Relaxed point defects in Mg3Ga3N5 (R3m)

Each is one defect in a periodic cell, named by the atoms that it adds and removes. Nearby atoms may have rearranged, and its site needn't be the most stable one. Unless it was free, the lattice is the bulk crystal's, which may come from another functional.

N in place of one Mg atom (Ga27Mg26N46, charge +2, atomic moments summing to 0.7 μB), loosely relaxed in r2SCAN:
99
Lattice="-4.973 -8.6135 0 4.973 -8.6135 0 1.6577 -4.7853 13.6244" pbc="T T T"
N 3.308 -5.757 0.016
Mg -3.3 -7.643 0.94
Mg -0.016 -1.935 0.947
Mg 0.032 -13.409 0.983
Mg -1.664 -10.495 0.991
Mg 1.654 -10.533 0.955
Mg -0.021 -7.65 0.956
Mg 3.291 -7.658 0.988
Mg -1.666 -4.787 0.957
Mg 1.611 -4.794 0.991
N 1.639 -10.534 3.035
N -3.307 -7.636 3.006
N -0.032 -7.648 3.038
N -1.677 -4.781 3.043
N -0.019 -1.94 3.014
N -0.006 -13.388 3.051
N -1.676 -10.518 3.063
N 3.278 -7.644 3.136
N 1.628 -4.772 3.061
Ga 0.033 -17.25 3.384
Ga -1.676 -14.285 3.499
Ga 1.65 -14.346 3.532
Ga -3.328 -11.478 3.53
Ga -0.018 -11.476 3.548
Ga 3.293 -11.489 3.524
Ga -1.673 -8.607 3.535
Ga 1.578 -8.642 3.498
Ga -0.026 -5.736 3.557
N 0.008 -17.229 5.366
Ga 3.335 -7.669 5.515
N 1.654 -14.375 5.598
N -1.66 -14.348 5.587
N -3.342 -11.463 5.6
N -0.005 -11.48 5.576
N 3.327 -11.472 5.594
N -1.69 -8.598 5.602
N 1.649 -8.615 5.584
N -0.007 -5.742 5.585
Ga 1.58 -16.303 5.901
Ga 4.96 -10.445 5.885
Ga 1.647 -4.772 6.047
Ga 0.007 -13.386 6.066
Ga 3.308 -13.396 6.061
Ga -1.66 -10.525 6.075
Ga 1.649 -10.538 6.068
Ga -0.016 -7.659 6.057
N -0.015 -17.224 8.049
N 1.205 -16.533 8.045
Mg -1.616 -14.507 7.988
N -0.016 -13.428 8.04
N 3.283 -13.386 8.046
N -1.685 -10.521 8.047
N 1.67 -10.51 8.039
N 4.968 -10.014 8.047
Mg 1.805 -8.581 8.009
N 0.006 -7.694 8.041
N 1.686 -4.784 8.037
Mg 1.61 -14.465 8.11
Mg -0.003 -11.488 8.096
Mg -3.391 -11.406 8.089
Mg 3.384 -11.394 8.102
Mg -1.77 -8.597 8.11
N 3.773 -7.929 8.143
Mg -0.003 -5.747 8.095
Ga -0.02 -13.406 10.04
Ga -1.658 -10.538 10.05
Ga 1.654 -10.512 10.036
Ga 1.676 -4.801 10.048
Ga 3.316 -13.4 10.061
Ga 0.019 -7.668 10.053
Ga 3.402 -7.706 10.234
Ga 1.587 -16.316 10.261
Ga 4.977 -10.447 10.253
N 1.636 -20.096 10.49
N 3.297 -17.218 10.474
N -1.655 -14.388 10.512
N 1.653 -14.384 10.476
N 4.978 -14.359 10.498
N 0.004 -11.487 10.495
N 3.337 -11.467 10.482
N 1.689 -8.601 10.499
N 0.014 -17.238 10.777
Mg 1.648 -20.105 12.638
Mg 3.319 -17.228 12.617
Mg -1.659 -14.361 12.634
Mg 1.651 -14.355 12.625
Mg 4.972 -14.35 12.616
Mg 0.004 -11.482 12.598
Mg 3.312 -11.482 12.633
Mg 1.657 -8.618 12.621
Mg -0.002 -17.23 12.783
N 1.665 -16.264 13.609
N -0.003 -13.396 13.565
N 3.307 -13.396 13.582
N 6.624 -13.398 13.606
N -1.659 -10.527 13.559
N 1.649 -10.528 13.572
N -0.006 -7.66 13.561
N 3.302 -7.654 13.617

N in place of one Mg atom (Ga27Mg26N46, charge -2, atomic moments summing to 0.7 μB), loosely relaxed in r2SCAN:
99
Lattice="-4.973 -8.6135 0 4.973 -8.6135 0 1.6577 -4.7853 13.6244" pbc="T T T"
N 0.12 -11.395 0.063
N 3.297 -5.874 0.052
N -3.189 -11.341 0.412
Mg -0.174 -13.3 0.846
Mg 0.023 -7.653 0.934
Mg 1.712 -4.779 0.863
Mg -1.464 -10.477 0.996
Mg 1.703 -10.522 0.986
Mg 3.319 -7.697 0.964
Mg -3.329 -7.643 0.957
Mg -1.715 -4.812 0.999
Mg -0.062 -1.932 0.981
N 0.004 -13.395 2.962
N 1.684 -10.548 3.045
N -3.301 -7.659 3.007
N 0.001 -7.663 3.001
N 3.323 -7.685 3.012
N 1.651 -4.797 2.974
N -0.003 -1.936 3.027
N -1.632 -10.525 3.068
N -1.657 -4.799 3.063
Ga 0.014 -17.245 3.505
Ga -1.654 -14.357 3.456
Ga 1.632 -14.359 3.52
Ga -3.305 -11.505 3.499
Ga 0.026 -11.508 3.533
Ga -1.65 -8.606 3.547
Ga 1.662 -8.628 3.508
Ga 0.025 -5.751 3.522
Ga 3.33 -11.494 3.566
N -1.631 -14.342 5.442
N 0.042 -17.247 5.469
N 1.654 -8.635 5.475
N 1.663 -14.368 5.559
N -3.292 -11.502 5.553
N 0.028 -11.506 5.582
N 3.34 -11.489 5.591
N -1.639 -8.613 5.58
N 0.039 -5.76 5.573
Ga 3.333 -13.42 6.029
Ga -1.641 -10.542 6.022
Ga 1.676 -10.496 6.05
Ga 3.335 -7.657 5.964
Ga 1.634 -16.294 6.062
Ga -0.022 -13.44 6.06
Ga 5.012 -10.496 6.055
Ga 0.058 -7.691 6.054
Ga 1.735 -4.812 6.05
N 3.324 -7.662 7.799
N 1.654 -16.292 8.033
N -0.006 -13.423 8.046
N 3.338 -13.414 8.037
Mg 0.017 -11.499 8.028
Mg 3.345 -11.484 8.02
N -1.644 -10.537 8.041
N 1.672 -10.52 8.036
N 4.999 -10.517 8.029
Mg -1.649 -8.618 8.026
N 0.033 -7.683 8.038
Mg 0.042 -5.754 8.027
N 1.715 -4.809 8.046
Mg 1.669 -14.376 8.089
Mg -3.303 -11.499 8.083
Mg -0.067 -17.19 8.25
Mg -1.63 -14.472 8.302
Mg 1.759 -8.579 8.264
Ga 3.348 -13.401 10.049
Ga 1.684 -10.566 10.033
Ga -0.004 -7.657 10.035
Ga 1.662 -16.293 10.091
Ga 0.041 -13.389 10.067
Ga -1.638 -10.527 10.056
Ga 4.994 -10.514 10.093
Ga 1.678 -4.782 10.075
N 0.027 -17.239 10.373
N 1.677 -20.103 10.525
N 3.336 -17.229 10.538
N 1.694 -14.36 10.509
N 4.998 -14.364 10.517
N -1.619 -14.328 10.516
N 0.023 -11.485 10.519
N 3.341 -11.497 10.519
N 1.652 -8.642 10.453
Ga 3.401 -7.709 10.787
Mg 1.354 -8.822 12.503
Mg 1.611 -20.074 12.64
Mg 3.242 -17.21 12.65
Mg 1.705 -14.396 12.615
Mg 4.991 -14.375 12.608
Mg -1.61 -14.297 12.649
Mg -0.012 -11.513 12.615
Mg 3.365 -11.477 12.623
N 3.038 -7.8 12.734
N -1.671 -10.534 13.546
N 0.035 -13.384 13.56
N 3.342 -13.412 13.561
N 1.625 -10.558 13.574
N -0.004 -7.684 13.59
N 1.676 -4.827 13.574

N in place of one Ga atom (Ga26Mg27N46, charge +2), loosely relaxed in r2SCAN:
99
Lattice="-4.973 -8.6135 0 4.973 -8.6135 0 1.6577 -4.7853 13.6244" pbc="T T T"
N -1.658 -14.353 0.005
Mg -1.708 -10.475 0.947
Mg 1.691 -10.499 0.909
Mg -3.349 -7.671 0.91
Mg 0.015 -13.457 0.96
Mg 3.319 -7.66 0.979
Mg 0.009 -7.608 0.988
Mg -1.616 -4.791 0.991
Mg 1.63 -4.793 1.022
Mg -0.006 -1.898 0.978
N -3.396 -7.696 2.935
N 1.612 -10.541 2.985
N 3.263 -7.664 3.034
N -0.04 -7.637 3.035
N -1.67 -4.812 3.039
N -0.043 -1.941 3.034
N 0.021 -13.412 3.078
N -1.673 -10.49 3.057
N 1.653 -4.776 3.068
Ga 1.683 -14.449 3.441
Ga -1.73 -8.538 3.433
Ga -1.674 -14.375 3.536
Ga -3.349 -11.471 3.539
Ga 3.27 -11.506 3.516
Ga 1.608 -8.622 3.517
Ga -0.05 -17.247 3.599
Ga -0.021 -11.477 3.567
Ga 0 -5.731 3.561
N -0.204 -17.343 5.534
N 1.925 -14.733 5.501
N -1.84 -8.244 5.508
N -1.663 -14.388 5.564
N 3.222 -11.568 5.556
N -3.349 -11.457 5.572
N -0.052 -11.48 5.597
N 1.548 -8.646 5.556
N 0.047 -5.715 5.583
Ga 4.878 -10.563 5.983
Ga 3.242 -7.708 5.986
N 2.251 -15.941 6.096
Ga -0.059 -13.44 6.1
Ga 3.388 -13.411 6.104
Ga -1.752 -10.473 6.104
Ga 1.622 -10.543 6.083
Ga 0.034 -7.587 6.105
Ga 1.689 -4.76 6.052
N 1.856 -16.16 7.304
Mg 0.123 -17.155 7.636
N 0.023 -13.437 8.036
N -1.696 -10.461 8.049
N 4.958 -10.453 8.03
N 3.377 -7.692 8.03
N 1.668 -4.77 8.045
Mg -1.665 -14.387 8.089
N 3.277 -13.436 8.056
Mg -3.353 -11.463 8.065
Mg -0.041 -11.489 8.063
Mg 3.312 -11.48 8.108
N 1.63 -10.537 8.055
Mg 1.667 -8.61 8.105
N -0.047 -7.667 8.058
Mg 0.012 -5.733 8.153
Mg 1.641 -14.451 8.336
Mg -1.747 -8.557 8.361
Ga 4.979 -10.451 10.003
Ga 3.386 -7.684 10.004
Ga -0.028 -13.387 10.102
Ga 3.346 -13.367 10.104
Ga -1.673 -10.547 10.1
Ga 1.653 -10.527 10.052
Ga 0.048 -7.639 10.108
Ga 1.684 -4.758 10.065
N 1.644 -20.075 10.51
N 3.315 -17.207 10.511
N -1.649 -14.367 10.501
N 1.665 -14.363 10.501
N 4.994 -14.339 10.509
N -0.01 -11.483 10.522
N 3.329 -11.46 10.511
N 1.69 -8.61 10.513
N 0.022 -17.212 10.589
Ga 1.648 -16.272 10.993
Mg 1.633 -20.094 12.598
Mg 3.469 -17.308 12.631
Mg -1.672 -14.37 12.592
Mg 4.998 -14.337 12.605
Mg 1.66 -14.175 12.627
Mg 0.011 -11.471 12.625
Mg 3.335 -11.459 12.623
Mg 1.685 -8.603 12.622
Mg -0.134 -17.302 12.668
N 1.673 -16.253 13.184
N 1.653 -4.781 13.541
N -0.003 -13.378 13.571
N 3.321 -13.375 13.572
N -1.647 -10.53 13.58
N 1.666 -10.516 13.576
N 0.018 -7.654 13.573
N 3.311 -7.65 13.62

N in place of one Ga atom (Ga26Mg27N46, charge -2, atomic moments summing to 1.5 μB), loosely relaxed in r2SCAN:
99
Lattice="-4.973 -8.6135 0 4.973 -8.6135 0 1.6577 -4.7853 13.6244" pbc="T T T"
N 0.001 -11.486 0.024
N -1.671 -8.605 0.006
Mg 0.009 -13.426 0.998
Mg -1.688 -10.523 0.989
Mg 1.68 -10.524 0.987
Mg 3.321 -7.659 0.969
Mg -3.34 -7.649 0.952
Mg 0.007 -7.617 0.96
Mg -1.651 -4.798 0.955
Mg 1.627 -4.803 0.976
Mg -0.005 -1.902 0.957
N -0.026 -13.393 3.036
N -1.678 -10.527 3.024
N 1.648 -10.521 3.029
N -3.342 -7.641 3.004
N -0.01 -7.64 3.003
N 3.3 -7.644 3.021
N -1.665 -4.783 3.005
N 1.634 -4.78 3.027
N -0.012 -1.902 3.012
Ga -1.69 -8.594 3.409
Ga -1.676 -14.35 3.534
Ga -3.343 -11.476 3.527
Ga -0.01 -11.479 3.526
Ga 3.309 -11.481 3.531
Ga 1.65 -8.605 3.525
Ga -0.022 -5.731 3.536
Ga -0.001 -17.207 3.629
Ga 1.642 -14.362 3.621
N -1.52 -8.682 5.432
N -0.18 -17.313 5.539
N 1.646 -14.124 5.524
N 3.304 -11.472 5.542
N -0.018 -11.441 5.537
N 1.622 -8.614 5.536
N -1.679 -14.34 5.558
N -3.332 -11.482 5.551
N -0.007 -5.728 5.555
Ga 3.304 -13.351 6.021
Ga -0.012 -13.345 6.009
Ga 4.93 -10.533 6.018
Ga 3.272 -7.668 6.015
Ga -1.66 -10.59 6.071
Ga 1.652 -10.523 6.059
N -2.529 -8.077 6.092
Ga 0.065 -7.624 6.08
Ga 1.649 -4.777 6.052
Mg 0.177 -17.122 7.617
Mg 1.656 -14.567 7.6
N 0.049 -13.419 8.011
N 3.247 -13.432 8.027
N -1.672 -10.468 8.025
N 1.65 -10.53 8.028
N 4.963 -10.458 8.027
N -0.056 -7.682 8.03
N 3.351 -7.695 8.017
N 1.653 -4.787 8.034
Mg -1.632 -14.373 8.07
Mg -3.336 -11.462 8.13
Mg -0.016 -11.49 8.139
Mg 3.326 -11.494 8.113
Mg 1.655 -8.606 8.144
Mg -1.844 -8.505 8.116
Mg -0.032 -5.741 8.134
N 1.53 -16.195 8.532
Ga 0.088 -13.461 9.993
Ga 3.226 -13.44 10.016
Ga 4.965 -10.427 10.013
Ga 3.414 -7.702 9.999
Ga -1.655 -10.489 10.073
Ga 1.666 -10.535 10.058
Ga -0.025 -7.679 10.076
Ga 1.677 -4.796 10.06
Ga 1.593 -16.229 10.31
N 1.654 -20.084 10.486
N -1.625 -14.373 10.49
N 4.961 -14.358 10.487
N -0.003 -11.498 10.478
N 3.328 -11.491 10.48
N 1.671 -8.607 10.482
N 3.352 -17.245 10.641
N -0.062 -17.266 10.753
N 1.658 -14.276 10.755
Mg 1.645 -20.083 12.587
Mg -1.638 -14.367 12.588
Mg 4.96 -14.351 12.591
Mg -0.004 -11.504 12.58
Mg 3.338 -11.491 12.582
Mg 1.676 -8.601 12.586
Mg -0.016 -17.244 12.731
Mg 3.321 -17.232 12.667
Mg 1.659 -14.334 12.731
N 1.658 -10.528 13.542
N 1.656 -4.783 13.534
N 3.329 -13.391 13.619
N -1.661 -10.536 13.577
N 4.972 -10.543 13.623
N 0.006 -7.652 13.584
N 3.303 -7.651 13.622

N in place of one Ga atom (Ga26Mg27N46, charge -4), loosely relaxed in r2SCAN:
99
Lattice="-4.973 -8.6135 0 4.973 -8.6135 0 1.6577 -4.7853 13.6244" pbc="T T T"
N -1.591 -14.371 0.01
N 0.052 -11.494 0.016
Mg 0.033 -13.39 0.945
Mg -1.62 -10.537 0.944
Mg 1.686 -10.521 0.934
Mg -3.277 -7.666 0.9
Mg 0.064 -7.687 0.865
Mg 3.335 -7.657 0.923
Mg -1.615 -4.762 0.888
Mg 0.03 -1.922 0.92
Mg 1.718 -4.774 0.953
N -3.299 -7.654 2.94
N 0.036 -7.645 2.934
N 0.004 -13.384 2.987
N -1.639 -10.538 2.986
N 1.685 -10.517 3.012
N 3.318 -7.639 2.967
N -1.627 -4.767 2.952
N 1.679 -4.776 3.032
N 0.016 -1.926 2.972
Ga -0.002 -17.227 3.464
Ga -1.628 -14.357 3.542
Ga 1.675 -14.338 3.463
Ga -3.298 -11.465 3.542
Ga 0.021 -11.48 3.532
Ga 3.344 -11.48 3.546
Ga -1.621 -8.611 3.459
Ga 1.681 -8.592 3.534
Ga 0.012 -5.744 3.514
N -0.008 -17.234 5.402
N 1.677 -14.325 5.404
N -1.601 -8.611 5.402
N 0.031 -11.469 5.549
N 1.688 -8.584 5.546
N 0.009 -5.745 5.53
N -1.618 -14.357 5.565
N 3.35 -11.476 5.572
N -3.291 -11.45 5.571
Ga 1.671 -16.27 5.933
Ga 1.673 -4.783 6.033
Ga 0.083 -13.413 6.093
Ga 3.276 -13.439 6.072
Ga 1.683 -10.493 6.062
Ga -1.612 -10.445 6.076
Ga 4.993 -10.428 6.11
Ga -0.024 -7.681 6.085
Ga 3.41 -7.687 6.131
N 1.627 -16.311 7.72
N 3.244 -13.452 8.008
N 0.046 -13.404 8.036
Mg -3.281 -11.433 8.031
N -1.619 -10.466 8.032
N 1.691 -10.491 8.033
N -0.044 -7.675 8.026
N 1.639 -4.762 8.013
Mg -1.639 -14.337 8.11
Mg 0.032 -11.472 8.143
Mg 3.331 -11.513 8.073
N 4.984 -10.46 8.071
N 3.386 -7.663 8.073
Mg -0.027 -5.748 8.102
Mg 1.676 -8.56 8.182
Mg 1.622 -14.566 8.442
Mg -1.802 -8.519 8.415
Mg 0.176 -17.111 8.647
Ga 1.629 -4.742 10.039
Ga 0.015 -13.367 10.112
Ga 3.259 -13.438 10.079
Ga 4.944 -10.72 10.066
Ga -1.614 -10.497 10.094
Ga 1.731 -10.48 10.068
Ga -0.027 -7.661 10.107
Ga 3.325 -7.557 10.145
N 1.691 -20.096 10.512
N 4.967 -14.331 10.483
N -1.729 -14.211 10.506
N 1.639 -14.205 10.514
N 3.275 -11.606 10.481
N 0.037 -11.443 10.486
N -1.552 -8.667 10.531
N 1.622 -8.535 10.478
N 0.188 -16.427 10.657
N 4.25 -9.228 10.835
Mg 0.068 -17.187 12.549
Mg 3.309 -17.203 12.539
Mg 1.641 -14.486 12.481
Mg 3.396 -11.409 12.539
Mg 1.77 -8.62 12.546
Mg 1.69 -20.084 12.598
Mg -1.6 -14.38 12.569
Mg 5 -14.354 12.575
Mg 0.056 -11.482 12.559
N -3.282 -13.402 13.544
N 0.033 -13.407 13.543
N 3.364 -13.404 13.531
N -1.614 -10.535 13.546
N 1.711 -10.522 13.529
N 0.045 -7.649 13.533
N -1.628 -16.252 13.616

N in place of one Ga atom (Ga26Mg27N46, charge +1, atomic moments summing to 0.8 μB), loosely relaxed in r2SCAN:
99
Lattice="-4.973 -8.6135 0 4.973 -8.6135 0 1.6577 -4.7853 13.6244" pbc="T T T"
N -1.658 -14.352 0.004
N -3.319 -11.476 0
Mg 1.688 -10.501 0.918
Mg -3.347 -7.668 0.92
Mg 0.017 -13.456 0.96
Mg -1.706 -10.473 0.958
Mg 3.318 -7.656 0.98
Mg 0.004 -7.61 0.997
Mg -1.621 -4.794 0.999
Mg 1.63 -4.792 1.028
Mg -0.005 -1.9 0.98
N -3.405 -7.697 2.942
N 1.608 -10.544 2.994
N 3.254 -7.662 3.029
N -0.048 -7.639 3.039
N -1.675 -4.817 3.042
N -0.045 -1.946 3.029
N 0.011 -13.415 3.059
N -1.676 -10.495 3.056
N 1.649 -4.778 3.075
Ga 1.671 -14.451 3.481
Ga -1.673 -14.375 3.543
Ga -3.35 -11.471 3.545
Ga 3.27 -11.514 3.527
Ga 1.599 -8.62 3.527
Ga -1.743 -8.54 3.48
Ga -0.059 -17.249 3.602
Ga -0.03 -11.49 3.573
Ga -0.007 -5.735 3.578
N -0.241 -17.363 5.518
N 1.888 -14.662 5.514
N -1.814 -8.267 5.511
N -1.646 -14.392 5.572
N 3.227 -11.577 5.563
N -3.343 -11.452 5.576
N -0.044 -11.503 5.603
N 1.531 -8.64 5.563
N 0.054 -5.71 5.6
Ga 4.874 -10.57 5.982
Ga 3.226 -7.715 5.981
Ga 1.704 -4.757 6.045
N 2.119 -15.997 6.06
Ga 0.035 -13.52 6.08
Ga 3.357 -13.439 6.108
Ga 1.626 -10.543 6.066
Ga -1.752 -10.426 6.085
Ga -0.018 -7.598 6.108
N 1.831 -16.164 7.353
Mg 0.131 -17.143 7.615
N 0.051 -13.45 8.038
Mg -0.049 -11.505 7.991
Mg -3.345 -11.449 8.049
N 1.622 -10.542 8.05
N -1.685 -10.447 8.043
N 4.959 -10.446 8.03
N 3.37 -7.697 8.028
N 1.692 -4.758 8.045
Mg -1.646 -14.387 8.053
N 3.3 -13.417 8.079
Mg 3.313 -11.472 8.089
Mg 1.661 -8.614 8.087
N -0.031 -7.654 8.079
Mg 0.03 -5.721 8.116
Mg 1.68 -14.467 8.336
Mg -1.751 -8.529 8.342
Ga 1.647 -10.528 10.041
Ga 4.982 -10.445 9.997
Ga 3.384 -7.679 9.995
Ga -0.016 -13.384 10.073
Ga 3.363 -13.358 10.092
Ga -1.66 -10.54 10.075
Ga 0.053 -7.628 10.094
Ga 1.696 -4.755 10.055
N 1.653 -20.068 10.509
N 3.319 -17.203 10.518
N -1.639 -14.363 10.505
N 1.675 -14.355 10.514
N 5.008 -14.33 10.523
N -0.008 -11.483 10.531
N 3.331 -11.448 10.519
N 1.691 -8.609 10.521
N 0.02 -17.207 10.6
Ga 1.651 -16.267 10.974
Mg 1.639 -20.093 12.594
Mg 3.467 -17.304 12.631
Mg -1.668 -14.366 12.591
Mg 4.999 -14.336 12.607
Mg 1.662 -14.18 12.628
Mg 0.01 -11.473 12.625
Mg 3.332 -11.457 12.623
Mg 1.685 -8.605 12.622
Mg -0.13 -17.297 12.67
N 1.673 -16.254 13.206
N 1.654 -4.781 13.547
N -0.002 -13.379 13.578
N 3.32 -13.374 13.58
N -1.646 -10.529 13.581
N 1.666 -10.516 13.584
N 0.018 -7.654 13.58

N in place of one Ga atom (Ga26Mg27N46, charge -1, atomic moments summing to 0.7 μB), loosely relaxed in r2SCAN:
99
Lattice="-4.973 -8.6135 0 4.973 -8.6135 0 1.6577 -4.7853 13.6244" pbc="T T T"
N -0.005 -11.487 0.01
N -1.674 -8.608 0.017
Mg -3.367 -7.64 0.945
Mg -1.664 -4.791 0.948
Mg -0.002 -13.416 0.978
Mg -1.688 -10.54 0.978
Mg 1.666 -10.529 0.979
Mg 3.311 -7.657 0.967
Mg 0.007 -7.623 0.96
Mg 1.629 -4.8 0.967
Mg -0.017 -1.898 0.955
N -0.044 -13.383 3.019
N -1.699 -10.508 3.037
N 1.632 -10.521 3.03
N -3.356 -7.64 3.012
N -0.04 -7.646 3.03
N 3.281 -7.642 3.018
N -1.677 -4.776 2.996
N 1.625 -4.782 3.02
N -0.023 -1.902 3.007
Ga -1.712 -8.592 3.296
Ga -1.687 -14.35 3.524
Ga -3.367 -11.481 3.518
Ga -0.023 -11.475 3.523
Ga 3.298 -11.478 3.525
Ga 1.64 -8.61 3.528
Ga -0.039 -5.716 3.528
Ga -0.022 -17.215 3.629
Ga 1.63 -14.344 3.599
N -0.19 -17.318 5.538
N 1.633 -14.081 5.496
N -3.347 -11.48 5.54
N 3.298 -11.47 5.541
N -0.039 -11.423 5.537
N 1.62 -8.608 5.538
N -0.006 -5.716 5.547
N -1.688 -14.337 5.552
N -1.587 -8.581 5.608
Ga -0.026 -13.346 6.003
Ga 3.306 -13.341 6.018
Ga 4.919 -10.535 6.023
Ga 3.28 -7.665 6.013
Ga -1.692 -10.657 6.102
Ga 1.65 -10.518 6.064
N -2.52 -7.916 6.071
Ga 0.133 -7.568 6.12
Ga 1.644 -4.771 6.059
Mg 0.154 -17.152 7.635
Mg 1.669 -14.584 7.572
N 0.064 -13.451 8.007
N 3.241 -13.442 8.025
N -1.658 -10.516 8.026
N 1.65 -10.531 8.034
N 4.952 -10.473 8.035
N 0.009 -7.658 8.05
N 3.374 -7.683 8.024
N 1.655 -4.777 8.04
Mg -1.638 -14.366 8.071
Mg 0.006 -11.52 8.141
Mg 3.318 -11.505 8.123
Mg -3.347 -11.459 8.175
Mg -1.693 -8.58 8.241
Mg 1.694 -8.614 8.165
Mg -0.03 -5.722 8.169
N 1.633 -16.28 8.405
Ga 0.087 -13.475 9.993
Ga 3.222 -13.443 10.017
Ga 4.956 -10.435 10.023
Ga 3.421 -7.687 10.011
Ga -1.635 -10.537 10.118
Ga 1.668 -10.538 10.072
Ga 0.033 -7.657 10.118
Ga 1.685 -4.794 10.074
Ga 1.624 -16.251 10.23
N 1.657 -20.086 10.493
N -1.624 -14.369 10.498
N 4.966 -14.347 10.497
N 0.016 -11.522 10.491
N 3.323 -11.497 10.487
N 1.701 -8.613 10.497
N 3.383 -17.258 10.59
N -0.019 -17.244 10.703
N 1.659 -14.334 10.709
Mg 1.631 -20.087 12.591
Mg 3.315 -17.225 12.644
Mg -1.647 -14.361 12.601
Mg 4.952 -14.343 12.601
Mg -0.005 -11.508 12.6
Mg 3.327 -11.493 12.59
Mg 1.674 -8.605 12.599
Mg -0.015 -17.238 12.703
Mg 1.651 -14.345 12.711
N 1.651 -10.529 13.548
N 1.645 -4.781 13.537
N 3.314 -13.391 13.614
N -1.669 -10.533 13.558
N 4.963 -10.54 13.604
N 3.3 -7.652 13.612
N -0.001 -7.65 13.567

N in place of one Ga atom (Ga26Mg27N46, charge -3, atomic moments summing to 0.8 μB), loosely relaxed in r2SCAN:
99
Lattice="-4.973 -8.6135 0 4.973 -8.6135 0 1.6577 -4.7853 13.6244" pbc="T T T"
N 0.033 -11.497 0.009
Mg 0.017 -13.397 0.949
Mg 1.672 -10.527 0.947
Mg -3.294 -7.662 0.911
Mg 0.035 -7.69 0.893
Mg 3.324 -7.659 0.941
Mg -1.644 -4.776 0.906
Mg 0.015 -1.922 0.933
Mg -1.631 -10.526 0.953
Mg 1.691 -4.785 0.962
N -3.304 -7.658 2.949
N -0.002 -13.393 2.994
N -1.644 -10.543 2.993
N 1.678 -10.523 3.028
N 0.029 -7.65 2.955
N 3.31 -7.645 2.987
N -1.632 -4.774 2.963
N 1.675 -4.783 3.042
N 0.012 -1.931 2.987
Ga -0.002 -17.228 3.467
Ga 1.671 -14.343 3.468
Ga -3.299 -11.473 3.542
Ga 0.011 -11.49 3.535
Ga 3.338 -11.491 3.547
Ga -1.63 -8.614 3.467
Ga 1.671 -8.598 3.544
Ga 0.005 -5.748 3.519
Ga -1.633 -14.361 3.55
N -0.004 -17.232 5.411
N 1.685 -14.336 5.41
N -1.605 -8.616 5.412
N 0.004 -5.754 5.539
N -1.616 -14.366 5.582
N -3.286 -11.462 5.572
N 0.025 -11.488 5.556
N 3.349 -11.488 5.578
N 1.684 -8.597 5.573
Ga 1.678 -16.272 5.946
Ga 1.673 -10.519 6.043
Ga 1.665 -4.794 6.021
Ga 3.278 -13.452 6.083
Ga 0.101 -13.43 6.093
Ga -1.608 -10.449 6.07
Ga 5 -10.439 6.065
Ga -0.036 -7.68 6.088
Ga 3.404 -7.693 6.101
N 1.646 -16.297 7.738
Mg -1.626 -14.333 8.036
N 0.069 -13.426 8.045
N 3.268 -13.434 8.029
Mg 3.342 -11.5 8.001
Mg -3.277 -11.444 7.971
N -1.621 -10.474 8.031
N 1.683 -10.518 8.033
N 4.992 -10.458 8.031
N -0.04 -7.68 8.042
N 1.65 -4.77 8.012
Mg 0.021 -11.495 8.12
Mg 1.661 -8.592 8.091
N 3.362 -7.666 8.072
Mg -0.017 -5.754 8.119
Mg -1.794 -8.53 8.422
Mg 1.663 -14.56 8.481
Mg 0.152 -17.108 8.555
Ga 4.983 -10.694 9.998
Ga 1.705 -10.512 10.045
Ga 1.654 -4.748 10.027
Ga 0.033 -13.377 10.107
Ga 3.307 -13.363 10.087
Ga -1.617 -10.512 10.087
Ga -0.011 -7.672 10.109
Ga 3.231 -7.536 10.063
N 1.688 -20.106 10.519
N 4.991 -14.331 10.49
N -1.706 -14.249 10.515
N 1.694 -14.134 10.542
N 0.031 -11.456 10.492
N 3.335 -11.498 10.516
N -1.548 -8.678 10.536
N 1.66 -8.581 10.509
N 0.196 -16.295 10.63
N -0.394 -17.633 10.716
Mg 3.3 -17.209 12.547
Mg 1.651 -14.459 12.502
Mg 1.67 -20.087 12.602
Mg 0.041 -17.173 12.605
Mg -1.621 -14.371 12.586
Mg 4.988 -14.356 12.585
Mg 0.037 -11.489 12.568
Mg 3.36 -11.459 12.585
Mg 1.707 -8.621 12.587
N 1.687 -10.53 13.545
N 0.025 -7.653 13.547
N 0.033 -19.152 13.616
N -1.644 -16.262 13.596
N -3.297 -13.403 13.556
N 0.016 -13.409 13.554
N 3.347 -13.409 13.553
N -1.635 -10.537 13.552
